Relaxed structures from a DFT study of atomic H adsorbed on bare CoSi2(111), ending in a Si-Co-Si trilayer

They can include metastable forms and reference structures, such as a clean host or a free molecule. Learned potentials proposed many of the starting structures, and made any amorphous part.

A slab (Co27HSi54), relaxed in r2SCAN+rVV10 with the first 27 atoms held:
82
Lattice="11.2586 0 0 -5.6293 9.7502 0 0 0 25" pbc="T T F"
Si 0 0 5
Si 3.753 0 5
Si 7.506 0 5
Si -1.876 3.25 5
Si 1.876 3.25 5
Si 5.629 3.25 5
Si -3.753 6.5 5
Si 0 6.5 5
Si 3.753 6.5 5
Co 0 2.167 5.766
Co 3.753 2.167 5.766
Co 7.506 2.167 5.766
Co -1.876 5.417 5.766
Co 1.876 5.417 5.766
Co 5.629 5.417 5.766
Co -3.753 8.667 5.766
Co 0 8.667 5.766
Co 3.753 8.667 5.766
Si 1.876 1.083 6.532
Si 5.629 1.083 6.532
Si 9.382 1.083 6.532
Si 0 4.333 6.532
Si 3.753 4.333 6.532
Si 7.506 4.333 6.532
Si -1.876 7.583 6.532
Si 1.876 7.583 6.532
Si 5.629 7.583 6.532
Si 0.005 2.173 8.046
Si 3.76 2.167 8.039
Si 7.509 2.167 8.039
Si -1.868 5.418 8.037
Si 1.879 5.417 8.036
Si 5.634 5.411 8.038
Si -3.739 8.658 8.046
Si 0.005 8.664 8.032
Si 3.748 8.657 8.046
Co 1.885 1.081 8.841
Co 5.634 1.079 8.836
Co 9.383 1.081 8.84
Co 3.755 4.335 8.839
Co 7.513 4.335 8.839
Co 5.635 7.574 8.844
Co 0.006 4.342 8.853
Co -1.858 7.577 8.857
Co 1.868 7.575 8.857
Si -1.871 3.251 9.636
Si 1.88 3.251 9.637
Si 5.634 3.25 9.623
Si -3.744 6.498 9.642
Si 3.755 6.498 9.642
Si -5.625 9.747 9.623
Si -1.869 9.747 9.643
Si 1.878 9.746 9.642
Si 0.005 6.493 9.685
Si 1.894 1.073 11.137
Si 5.639 1.103 11.119
Si 9.385 1.073 11.136
Si 3.765 4.324 11.132
Si 7.513 4.325 11.131
Si -1.858 7.58 11.146
Si 1.877 7.58 11.146
Si 5.639 7.571 11.142
Si 0.01 4.346 11.151
Co -1.865 3.24 11.93
Co 1.882 3.24 11.933
Co 5.638 3.252 11.917
Co -3.735 6.499 11.941
Co 3.752 6.498 11.941
Co -5.621 9.745 11.912
Co -1.855 9.743 11.943
Co 1.871 9.742 11.941
Co 0.008 6.492 12.055
Si 0.005 2.15 12.583
Si 3.762 2.167 12.596
Si 7.508 2.166 12.594
Si -1.903 5.381 12.586
Si 1.915 5.382 12.587
Si 5.635 5.414 12.598
Si -3.75 8.673 12.585
Si 0.007 8.705 12.612
Si 3.761 8.673 12.583
H 0.004 7.216 13.473

A slab (Co27HSi54), relaxed in rev-vdW-DF2 with the first 27 atoms held:
82
Lattice="11.3464 0 0 -5.6732 9.8263 0 0 0 25.195" pbc="T T F"
Si 0 0 5.039
Si 3.782 0 5.039
Si 7.564 0 5.039
Si -1.891 3.275 5.039
Si 1.891 3.275 5.039
Si 5.673 3.275 5.039
Si -3.782 6.551 5.039
Si 0 6.551 5.039
Si 3.782 6.551 5.039
Co 0 2.184 5.811
Co 3.782 2.184 5.811
Co 7.565 2.184 5.811
Co -1.891 5.459 5.811
Co 1.891 5.459 5.811
Co 5.673 5.459 5.811
Co -3.782 8.735 5.811
Co 0 8.735 5.811
Co 3.782 8.735 5.811
Si 1.891 1.091 6.583
Si 5.673 1.091 6.583
Si 9.455 1.091 6.583
Si 0 4.367 6.583
Si 3.782 4.367 6.583
Si 7.564 4.367 6.583
Si -1.891 7.642 6.583
Si 1.891 7.642 6.583
Si 5.673 7.642 6.583
Si 0.011 2.176 8.107
Si 3.787 2.176 8.098
Si 7.557 2.176 8.107
Si -1.889 5.468 8.107
Si 1.897 5.455 8.1
Si 5.674 5.457 8.099
Si -3.774 8.733 8.098
Si 0.004 8.732 8.093
Si 3.787 8.729 8.1
Co 1.905 1.083 8.926
Co 5.666 1.08 8.93
Co 9.457 1.087 8.912
Co 0.005 4.366 8.912
Co 3.787 4.359 8.911
Co 7.562 4.368 8.916
Co 1.894 7.64 8.908
Co 5.682 7.64 8.911
Co -1.884 7.655 8.93
Si -1.889 3.273 9.715
Si 1.896 3.27 9.727
Si 5.675 3.27 9.731
Si 0.004 6.55 9.729
Si 3.789 6.546 9.712
Si -3.776 6.552 9.73
Si -5.667 9.823 9.726
Si 1.893 9.821 9.73
Si 3.782 0 9.774
Si 1.914 1.077 11.245
Si 5.674 1.076 11.241
Si 9.453 1.082 11.228
Si 0.006 4.372 11.228
Si 3.788 4.366 11.224
Si 7.565 4.366 11.233
Si -1.878 7.648 11.24
Si 1.923 7.623 11.208
Si 5.676 7.636 11.224
Co 0 0.003 12.039
Co -1.886 3.271 12.022
Co 1.888 3.271 12.04
Co 5.677 3.26 12.047
Co 3.795 6.542 12.025
Co -3.768 6.554 12.046
Co 0.009 6.561 12.045
Co 1.885 9.811 12.046
Co 3.781 0 12.165
Si -0.01 2.188 12.724
Si 3.772 2.229 12.724
Si 7.578 2.179 12.719
Si -1.881 5.448 12.719
Si 1.896 5.458 12.731
Si 5.678 5.455 12.734
Si -3.827 8.719 12.723
Si 0.045 8.707 12.744
Si 3.785 8.728 12.73
H -1.258 9.461 13.594

A slab (Co27HSi54), relaxed in vdW-DF2 with the first 27 atoms held:
82
Lattice="11.6053 0 0 -5.8027 10.0505 0 0 0 25.77" pbc="T T F"
Si 0 0 5.154
Si 3.869 0 5.154
Si 7.737 0 5.154
Si -1.934 3.35 5.154
Si 1.934 3.35 5.154
Si 5.802 3.35 5.154
Si -3.869 6.7 5.154
Si 0 6.7 5.154
Si 3.869 6.7 5.154
Co 0 2.234 5.944
Co 3.869 2.234 5.944
Co 7.737 2.234 5.944
Co -1.934 5.584 5.944
Co 1.934 5.584 5.944
Co 5.802 5.584 5.944
Co -3.869 8.934 5.944
Co 0 8.934 5.944
Co 3.869 8.934 5.944
Si 1.934 1.116 6.733
Si 5.802 1.116 6.733
Si 9.671 1.116 6.733
Si 0 4.466 6.733
Si 3.869 4.466 6.733
Si 7.737 4.466 6.733
Si -1.934 7.817 6.733
Si 1.934 7.817 6.733
Si 5.802 7.817 6.733
Si 0.01 2.227 8.287
Si 3.874 2.225 8.276
Si 7.727 2.225 8.286
Si -1.932 5.595 8.286
Si 1.942 5.578 8.278
Si 5.804 5.582 8.276
Si -3.859 8.932 8.276
Si 0.009 8.929 8.269
Si 3.876 8.928 8.278
Co 1.947 1.109 9.134
Co 5.794 1.1 9.142
Co 9.671 1.113 9.121
Co 0.002 4.466 9.121
Co 3.875 4.458 9.12
Co 7.734 4.468 9.125
Co -1.924 7.833 9.142
Co 1.94 7.812 9.113
Co 5.813 7.814 9.12
Si 3.879 6.693 9.949
Si 3.864 0.002 10.03
Si -1.933 3.348 9.961
Si 1.937 3.346 9.967
Si 5.805 3.344 9.971
Si -3.862 6.7 9.97
Si 0.005 6.699 9.973
Si -5.798 10.048 9.967
Si 1.937 10.045 9.974
Si 1.963 1.099 11.512
Si 5.801 1.092 11.511
Si 9.663 1.105 11.498
Si 0.005 4.478 11.497
Si 3.876 4.461 11.492
Si 7.737 4.465 11.503
Si -1.915 7.829 11.51
Si 1.984 7.787 11.464
Si 5.81 7.811 11.492
Co -0.001 0.007 12.323
Co -1.928 3.345 12.312
Co 1.927 3.346 12.324
Co 5.808 3.326 12.331
Co -3.845 6.706 12.331
Co 0.013 6.721 12.335
Co 3.89 6.686 12.307
Co 1.921 10.026 12.336
Co 3.856 0.006 12.465
Si 7.755 2.226 13.042
Si -1.92 5.57 13.041
Si -0.015 2.241 13.05
Si 3.851 2.294 13.052
Si 1.94 5.581 13.051
Si 5.814 5.575 13.057
Si -3.931 8.917 13.051
Si 0.056 8.9 13.088
Si 3.872 8.928 13.051
H -1.209 9.632 13.887

A slab (Co27HSi54), relaxed in RPBE with the first 27 atoms held:
82
Lattice="11.4353 0 0 -5.7177 9.9033 0 0 0 25.3925" pbc="T T F"
Si 0 0 5.079
Si 3.812 0 5.079
Si 7.624 0 5.079
Si -1.905 3.301 5.079
Si 1.905 3.301 5.079
Si 5.717 3.301 5.079
Si -3.812 6.602 5.079
Si 0 6.602 5.079
Si 3.812 6.602 5.079
Co 0 2.201 5.856
Co 3.812 2.201 5.856
Co 7.624 2.201 5.856
Co -1.906 5.502 5.856
Co 1.905 5.502 5.856
Co 5.717 5.502 5.856
Co -3.812 8.803 5.856
Co 0 8.803 5.856
Co 3.812 8.803 5.856
Si 1.905 1.1 6.635
Si 5.717 1.1 6.635
Si 9.529 1.1 6.635
Si 0 4.401 6.635
Si 3.812 4.401 6.635
Si 7.624 4.401 6.635
Si -1.906 7.702 6.635
Si 1.905 7.702 6.635
Si 5.717 7.702 6.635
Si 0.012 2.193 8.171
Si 3.817 2.193 8.161
Si 7.617 2.192 8.171
Si -1.902 5.511 8.171
Si 1.914 5.498 8.163
Si 5.719 5.5 8.162
Si -3.803 8.801 8.161
Si 0.005 8.8 8.156
Si 3.818 8.796 8.163
Co 1.921 1.091 8.995
Co 5.711 1.087 8.998
Co 9.533 1.094 8.981
Co 0.006 4.4 8.981
Co 3.818 4.393 8.98
Co 7.622 4.402 8.984
Co -1.898 7.714 8.998
Co 1.91 7.699 8.976
Co 5.727 7.699 8.98
Si 3.813 -0.001 9.847
Si -1.903 3.298 9.781
Si 1.913 3.295 9.796
Si 5.72 3.295 9.799
Si -3.805 6.602 9.799
Si 0.005 6.601 9.799
Si 3.82 6.597 9.781
Si -5.71 9.899 9.795
Si 1.908 9.898 9.8
Si 1.931 1.085 11.33
Si 5.72 1.083 11.325
Si 9.528 1.089 11.315
Si 0.008 4.406 11.314
Si 3.819 4.399 11.31
Si 7.625 4.399 11.319
Si -1.891 7.707 11.325
Si 1.94 7.682 11.294
Si 5.723 7.695 11.31
Co 0.002 0.001 12.126
Co -1.899 3.296 12.104
Co 1.905 3.296 12.127
Co 5.723 3.284 12.135
Co -3.796 6.605 12.134
Co 0.011 6.614 12.134
Co 3.827 6.592 12.112
Co 1.9 9.886 12.135
Co -1.906 9.902 12.257
Si -0.008 2.204 12.788
Si 3.804 2.242 12.793
Si 7.638 2.194 12.784
Si -1.894 5.49 12.783
Si 1.913 5.5 12.798
Si 5.725 5.496 12.801
Si -3.853 8.787 12.792
Si 0.039 8.779 12.816
Si 3.816 8.796 12.798
H -1.243 9.521 13.687
